Relaxed point defects in Al5Ge (Cmmm)

Each is one defect in a periodic cell, named by the atoms that it adds and removes. Nearby atoms may have rearranged, and its site needn't be the most stable one. Unless it was free, the lattice is the bulk crystal's, which may come from another functional.

One Al vacancy (Al44Ge9), relaxed in r2SCAN:
53
Lattice="5.9966 -6.0533 -4.0269 11.9932 0 -8.0537 11.9932 0 4.0269" pbc="T T T"
Al 11.993 -3.975 -8.054
Al 15.979 -3.99 -8.055
Al 19.991 -4 -8.055
Al 17.998 -2.051 -8.064
Al 13.972 -2.005 -8.052
Al 11.996 -2.023 -6.056
Ge 10.059 0 -6.104
Ge 13.945 0 -6.104
Al 9.995 -4 -6.044
Al 13.989 -4.003 -6.045
Al 17.99 -3.999 -6.04
Al 21.991 -4.003 -6.035
Al 25.985 -4 -6.037
Al 15.993 -2.053 -6.042
Al 19.987 -2.053 -6.039
Al 23.984 -2.023 -6.025
Al 8.007 0 -4.065
Al 15.961 0 -4.06
Al 7.976 -4.048 -4.025
Al 12.001 -4.002 -4.037
Al 15.989 -4 -4.025
Al 20.001 -3.99 -4.026
Al 5.997 -2.079 -4.027
Al 9.982 -2.064 -4.028
Al 13.994 -2.054 -4.029
Al 17.982 -2.051 -4.017
Al 22.007 -2.005 -4.029
Al 11.994 0 -4.027
Al 19.975 0 -4.022
Al 5.999 -4.03 -2.029
Al 9.996 -4 -2.015
Al 13.99 -4 -2.012
Al 17.987 -4.03 -1.998
Al 3.999 -2.053 -2.017
Al 11.993 -2.055 -2.013
Al 19.988 -2.053 -2.01
Al 7.992 -2.05 -2.019
Al 15.994 -2.05 -2.008
Ge 6.012 0 -2.016
Ge 9.99 0 -2.019
Ge 13.996 0 -2.008
Ge 17.974 0 -2.01
Al 11.985 -4.002 0.01
Al 16.011 -4.048 -0.002
Al 9.992 -2.054 0.002
Al 14.004 -2.064 0.001
Al 4.012 0 -0.005
Al 8.025 0 0.033
Al 11.993 0 0
Al 15.98 0 0.039
Ge 5.997 0 2.013
Ge 10.041 0 2.078
Ge 13.927 0 2.078

One interstitial H atom (Al30Ge6H), relaxed in r2SCAN with the lattice free:
37
Lattice="0 0 8.2101 -5.8868 -6.0899 4.105 11.7753 -0.0017 -8.2101" pbc="T T T"
Ge 9.737 -0.047 -6.132
Al 5.87 -6.085 -4.093
Al 7.82 -0.021 -4.093
Al 11.742 -0.029 -4.08
H 6.845 -3.053 -3.098
Al 3.91 -2.082 -2.056
Ge 5.894 -0.058 -2.077
Al 5.791 -4.106 -1.957
Al 7.899 -2 -1.957
Al 3.869 -4.047 0.034
Al 7.824 -4.03 0.003
Al 1.927 -2.057 -0.007
Al 5.866 -2.077 0.003
Al 3.94 -0.039 -0.024
Al -1.949 -4.044 2.025
Al 3.864 -2.061 2.025
Ge 3.953 -6.059 2.078
Al 1.927 -4.039 2.069
Al 5.862 -4.018 2.058
Al -0.012 -2.066 2.069
Al 7.828 -2.088 2.058
Al -3.881 -4.122 4.005
Al 5.796 -1.983 4.005
Al 1.948 -6.078 4.13
Al -0.027 -4.032 4.104
Al 3.913 -4.026 4.127
Al -1.998 -2.078 4.127
Al 1.941 -2.073 4.104
Ge -0.047 -6.073 6.121
Ge -3.979 -6.047 6.133
Ge 1.961 -0.032 6.121
Al -1.995 -4.023 6.154
Al 1.943 -4.032 6.165
Al -0.028 -2.073 6.165
Al -2.026 -6.066 8.186
Al -0.013 -4.048 8.203
Al -1.954 -2.058 8.244

One interstitial C atom (Al60CGe12), relaxed in r2SCAN with the lattice free:
73
Lattice="-5.8604 6.1046 -8.204 11.7208 0 0 23.4416 -0.0001 -16.4081" pbc="T T T"
Ge 15.64 6.05 -22.555
Al 19.549 4.03 -20.527
Al 23.451 4.03 -20.527
Al 27.361 4.052 -20.51
Al 13.675 6.09 -20.522
Al 17.605 6.09 -20.522
Al 21.5 6.1 -20.541
Al 23.439 2.053 -18.482
Al 27.361 2.068 -18.462
Al 31.282 2.053 -18.482
Al 17.591 4.04 -18.47
Al 25.41 4.04 -18.47
Al 21.5 4.051 -18.483
Ge 15.64 6.091 -18.475
Al 27.361 0.007 -16.409
Al 31.317 0.002 -16.409
Al 35.125 0.002 -16.409
Al 17.602 2.061 -16.409
Al 21.5 2.111 -16.409
Al 25.399 2.061 -16.409
Al 15.64 4.03 -16.409
Al 11.804 4.078 -16.409
Al 19.476 4.078 -16.409
C 21.5 4.329 -16.409
Ge 25.405 0.006 -14.398
Ge 29.316 0.006 -14.398
Al 15.64 2.068 -14.355
Al 19.561 2.053 -14.335
Al 23.439 2.053 -14.335
Al 13.689 4.04 -14.347
Al 17.591 4.04 -14.347
Al 9.779 4.051 -14.335
Ge 3.919 6.091 -14.342
Al 21.5 2.035 -12.288
Al 13.694 2.082 -12.321
Al 17.586 2.082 -12.321
Al 7.828 4.03 -12.29
Al 11.731 4.03 -12.29
Al 15.64 4.052 -12.307
Al 1.954 6.09 -12.295
Al 5.884 6.09 -12.295
Al 9.779 6.1 -12.277
Ge 17.631 0.025 -10.345
Ge 25.369 0.025 -10.345
Al 15.64 2.082 -10.273
Al 5.88 4.033 -10.253
Al 9.779 4.036 -10.268
Al 13.679 4.033 -10.253
Ge 3.919 6.05 -10.262
Al 11.727 2.067 -10.243
Al 19.553 2.067 -10.243
Al 11.722 0.002 -8.205
Al 19.558 0.002 -8.205
Al 15.64 0.223 -8.205
Al 5.903 2.087 -8.205
Al 9.779 2.093 -8.205
Al 13.655 2.087 -8.205
Al 3.919 4.022 -8.205
Al 7.834 4.063 -8.205
Al 11.725 4.063 -8.205
Al 7.832 2.067 -6.166
Al 11.727 2.067 -6.166
Al 1.958 4.033 -6.156
Al 5.88 4.033 -6.156
Ge 13.649 0.025 -6.064
Ge 17.631 0.025 -6.064
Al 3.919 2.082 -6.137
Al -1.941 4.036 -6.141
Al 9.779 2.035 -4.121
Al 1.973 2.082 -4.088
Al 5.865 2.082 -4.088
Ge 5.874 0.006 -2.011
Ge 13.684 0.006 -2.011

One interstitial O atom (Al60Ge12O), relaxed in r2SCAN with the lattice free:
73
Lattice="-5.9806 6.1225 -8.042 -5.978 -6.1197 8.042 23.9172 -0.0055 16.084" pbc="T T T"
Al -3.981 4.048 -4.029
Al -7.978 2.087 -2.032
Al -3.988 2.086 -2.013
Al -1.993 4.028 -2.013
Al -2.008 2.065 -0.006
Al -0.025 4.03 0.002
O 2.989 3.055 1.049
Ge -5.939 -0.057 2.009
Ge -1.993 -0.017 1.991
Ge 2.026 0.005 1.955
Al -0.037 2.088 2.023
Al 6.014 4.023 2.023
Al 4.093 1.992 2.112
Al -5.979 -2.09 4.02
Al -1.991 -2.08 4.005
Al -3.97 -0.016 4.022
Al 0.027 0.007 3.987
Al 3.999 -0.028 4.043
Al 7.975 4.029 4.018
Al 1.983 2.085 4.065
Al 6.022 2.052 4.067
Al -6.009 -4.06 6.005
Al -3.982 -2.093 6.01
Al 0.03 -2.069 6.005
Ge -1.956 0.049 5.954
Ge 2.01 0.017 6.009
Ge 5.993 -0.036 6.03
Al 7.98 2.076 6.048
Al 9.955 4.032 6.048
Al 3.992 2.07 6.065
Al -4.043 -4.129 7.951
Al 0.024 -4.039 8.044
Al 2.007 -2.074 8.036
Al -1.936 -1.999 7.951
Al 0.025 0.003 8.027
Al 3.989 -0.01 8.037
Al 7.959 0.011 8.019
Al 9.967 2.062 8.048
Al 11.968 4.037 8.046
Al 13.953 2.066 8.051
Ge 9.932 -0.017 9.997
Ge 13.951 0.006 10.033
Al 11.961 2.069 10.05
Al 17.933 4.036 10.05
Al 2.005 -4.054 10.058
Al 3.975 -2.077 10.058
Ge 5.938 0.048 10.051
Al 15.942 2.076 10.056
Al 7.865 -2.003 10.154
Al 11.931 -0.019 12.029
Al 13.948 2.068 12.047
Al 3.983 -4.041 12.06
Al 5.936 -2.064 12.109
Al 9.975 -2.097 12.107
Al 7.959 0.017 12.085
Al 15.928 0.004 12.064
Al 17.936 2.079 12.062
Ge 13.914 -0.061 13.996
Al 5.98 -4.037 14.086
Al 7.966 -2.081 14.107
Al 11.958 -2.097 14.086
Ge 9.948 -0.029 14.051
Ge 17.923 0.022 14.072
Al 11.949 -4.051 16.088
Al 9.963 -2.08 16.093
Al 13.949 -2.076 16.09
Al 11.933 -0.015 16.069
Al 15.957 -0.025 16.061
Al 19.928 -0.004 16.079
Al 13.95 -4.046 18.094
Al 15.947 -2.091 18.094
Al 19.933 -2.093 18.098
Al 15.939 -4.06 20.097

One interstitial B atom (Al60BGe12), relaxed in r2SCAN with the lattice free:
73
Lattice="-5.8811 6.0969 -8.2183 11.7622 0 0 23.5244 0 -16.4365" pbc="T T T"
Ge 15.695 6.082 -22.575
Al 19.606 4.033 -20.57
Al 23.546 4.033 -20.57
Al 27.457 4.051 -20.554
Al 13.727 6.085 -20.548
Al 17.663 6.085 -20.548
Al 21.576 4.029 -18.59
Al 23.565 2.036 -18.549
Al 31.35 2.036 -18.549
Al 27.457 2.067 -18.499
Al 17.643 4.039 -18.512
Al 25.509 4.039 -18.512
Ge 15.695 6.091 -18.489
Al 23.515 0.014 -16.437
Al 31.4 0.014 -16.437
Al 17.644 2.048 -16.437
Al 21.576 2.011 -16.437
Al 25.508 2.048 -16.437
Al 15.695 4.025 -16.437
Al 11.922 4.056 -16.437
Al 19.468 4.056 -16.437
B 21.576 4.184 -16.437
Ge 25.502 0.005 -14.425
Ge 29.413 0.005 -14.425
Al 15.695 2.067 -14.375
Al 13.747 4.039 -14.362
Al 17.643 4.039 -14.362
Ge 3.933 6.091 -14.385
Al 19.588 2.036 -14.325
Al 23.565 2.036 -14.325
Al 9.814 4.029 -14.284
Al 27.457 0.002 -12.358
Al 21.576 2.028 -12.307
Al 13.754 2.079 -12.324
Al 17.636 2.079 -12.324
Al 7.844 4.033 -12.304
Al 11.784 4.033 -12.304
Al 15.695 4.051 -12.32
Al 1.964 6.085 -12.326
Al 5.901 6.085 -12.326
Ge 17.691 0.043 -10.358
Ge 25.461 0.043 -10.358
Al 11.768 2.072 -10.259
Al 15.695 2.086 -10.277
Al 19.622 2.072 -10.259
Al 5.896 4.039 -10.268
Al 9.814 4.028 -10.287
Al 13.732 4.039 -10.268
Ge 3.933 6.082 -10.299
Al 11.759 0.016 -8.219
Al 19.631 0.016 -8.219
Al 15.695 0.197 -8.219
Al 5.916 2.091 -8.219
Al 9.814 2.09 -8.219
Al 13.712 2.091 -8.219
Al 3.933 4.05 -8.219
Al 7.864 4.057 -8.219
Al 11.764 4.057 -8.219
Al -1.948 6.092 -8.219
Al 3.933 2.086 -6.161
Al 7.859 2.072 -6.178
Al 11.768 2.072 -6.178
Al -1.948 4.028 -6.15
Al 1.969 4.039 -6.169
Al 5.896 4.039 -6.169
Ge 13.699 0.043 -6.079
Ge 17.691 0.043 -6.079
Al 15.695 0.002 -4.079
Al 9.814 2.028 -4.131
Al 1.992 2.079 -4.113
Al 5.874 2.079 -4.113
Ge 5.889 0.005 -2.013
Ge 13.739 0.005 -2.013

One interstitial F atom (Al60FGe12), relaxed in r2SCAN with the lattice free:
73
Lattice="-5.9568 6.1261 8.0127 -5.9547 -6.1521 8.0342 23.8902 0.0235 -15.9963" pbc="T T T"
Ge 21.92 0.094 -14.065
Al 19.95 0.03 -12.003
Ge 18.001 0.009 -9.934
Al 11.95 0.018 -7.995
Al 15.931 0.012 -7.968
Al 17.924 2.075 -7.976
Al 15.881 3.993 -8
Al 13.931 -4.041 -5.967
Al 11.938 -2.084 -5.971
Ge 9.976 0.017 -6.011
Ge 13.944 -0.011 -5.961
Al 11.989 2.06 -5.991
Al 15.945 2.09 -5.972
Al 13.958 4.055 -5.983
Al 15.903 -2.038 -5.944
Al 11.951 -4.071 -3.98
Al 9.935 -2.109 -4.01
Al 7.932 -0.01 -4.021
Al 11.95 -0.017 -3.98
Al 9.984 2.038 -3.983
Al 13.974 2.078 -3.983
Al 11.988 4.044 -3.975
Al 13.926 -2.074 -3.943
Ge 9.854 -0.034 -2.091
Al 9.949 -4.078 -1.98
Al 11.933 -2.158 -1.999
Al 7.959 -2.106 -1.986
Ge 5.936 0.03 -1.963
Al 7.968 2.044 -1.951
Al 11.954 2.112 -2.002
Al 9.975 4.045 -1.961
Al 11.772 -0.165 -0.15
Al 3.987 -4.063 0.028
Al 7.972 -4.079 0.036
Al 5.988 -2.089 0.035
Al 7.965 -0.019 0.028
Al 5.981 2.091 0.027
Al 9.939 2.094 0.023
Al 4.053 4.131 -0.002
Al 7.973 4.063 0.041
Al 3.963 0.014 0.064
F 0.814 1.122 0.805
Al 2.009 -4.074 2.022
Al 0.023 -2.079 1.991
Al 3.975 2.061 2.001
Al 1.985 4.052 2
Al 4.091 -2.191 2.05
Ge 6.015 -0.004 2.058
Al -0.097 2.211 2.156
Ge 2.298 -0.302 2.379
Al 0.031 -4.073 4.013
Al -1.944 -2.057 3.99
Al 0.054 0.002 3.999
Al 1.993 2.047 4.014
Al 2.045 -2.209 4.125
Al -2.036 2.107 4.063
Al -0.02 4.117 4.088
Al 4.139 -0.038 4.18
Al -1.916 -4.021 5.986
Al -3.94 -2.057 5.974
Al 0.054 -2.074 6.031
Ge -1.93 0.022 6.009
Al -3.986 2.078 6.035
Al 0.002 2.088 6.039
Ge 2.02 -0.012 6.098
Al -2.013 4.07 6.078
Al -3.821 -3.931 7.928
Al -5.951 -2.062 8.037
Al -3.928 -0.009 8.036
Al -3.995 4.052 8.048
Ge -5.954 -0.006 10.02
Al -7.965 0.003 12.066
Ge -9.984 0.02 14.052

One interstitial He atom (Al60Ge12He), relaxed in r2SCAN with the lattice free:
73
Lattice="-5.7685 6.1512 -8.1651 5.769 6.151 8.1645 23.3028 -0.0005 16.1609" pbc="T T T"
Ge -3.692 6.116 -6.294
Al -1.903 6.116 -4.059
Ge 0.156 6.116 -2.109
Al 3.038 6.116 -0.886
Al 5.746 6.116 -0.1
Al 1.924 2.011 0.018
Al 1.925 10.221 0.018
Al 3.916 8.356 0.058
He 1.454 6.115 0.367
Al 5.832 4.041 2.031
Ge 7.729 6.116 1.97
Al 5.832 8.191 2.031
Al 3.895 2.016 2.093
Al 1.895 4.003 2.1
Ge 3.784 6.116 2.077
Al 1.895 8.229 2.099
Al 3.895 10.216 2.093
Al 7.742 4.066 4.049
Al 9.682 6.116 4.028
Al 7.742 8.166 4.049
Al 5.832 2.035 4.075
Al 3.858 4.044 4.122
Al 5.759 6.116 4.06
Al 3.859 8.188 4.121
Al 5.832 10.197 4.075
Ge 11.671 6.116 6.04
Al 7.729 2.144 6.127
Al 5.761 4.057 6.134
Al 9.702 4.062 6.09
Ge 7.723 6.116 6.088
Al 5.761 8.175 6.133
Al 9.703 8.169 6.09
Al 7.73 10.088 6.127
Al 15.527 4.027 8.046
Al 13.608 6.116 8.045
Al 15.527 8.205 8.046
Al 13.58 1.999 8.077
Al 11.676 4.052 8.112
Al 9.74 6.116 8.086
Al 11.677 8.18 8.112
Al 13.58 10.233 8.076
Al 9.686 10.028 8.223
Ge 15.603 6.116 9.945
Al 15.49 2.011 10.099
Al 13.567 4.021 10.134
Al 17.465 4.008 10.086
Ge 11.646 6.116 10.109
Al 13.568 8.21 10.134
Al 17.465 8.223 10.085
Al 15.491 10.22 10.098
Al 17.812 6.116 11.828
Al 15.475 3.922 12.113
Al 19.441 3.984 12.135
Al 13.604 6.116 12.115
Al 19.441 8.248 12.135
Al 15.476 8.309 12.113
Al 17.446 2.037 12.183
Al 17.446 10.194 12.183
Ge 15.924 6.115 13.423
Al 19.395 2.052 14.195
Al 17.426 4.007 14.239
Al 21.362 4.039 14.155
Ge 19.478 6.116 14.181
Al 17.426 8.225 14.239
Al 21.362 8.192 14.155
Al 19.395 10.179 14.195
Al 23.282 12.267 16.142
Al 23.241 3.966 16.195
Al 21.426 6.115 16.21
Al 23.241 8.265 16.195
Ge 23.145 6.116 18.457
Al 25.204 6.116 20.319
Ge 27.118 6.116 22.345
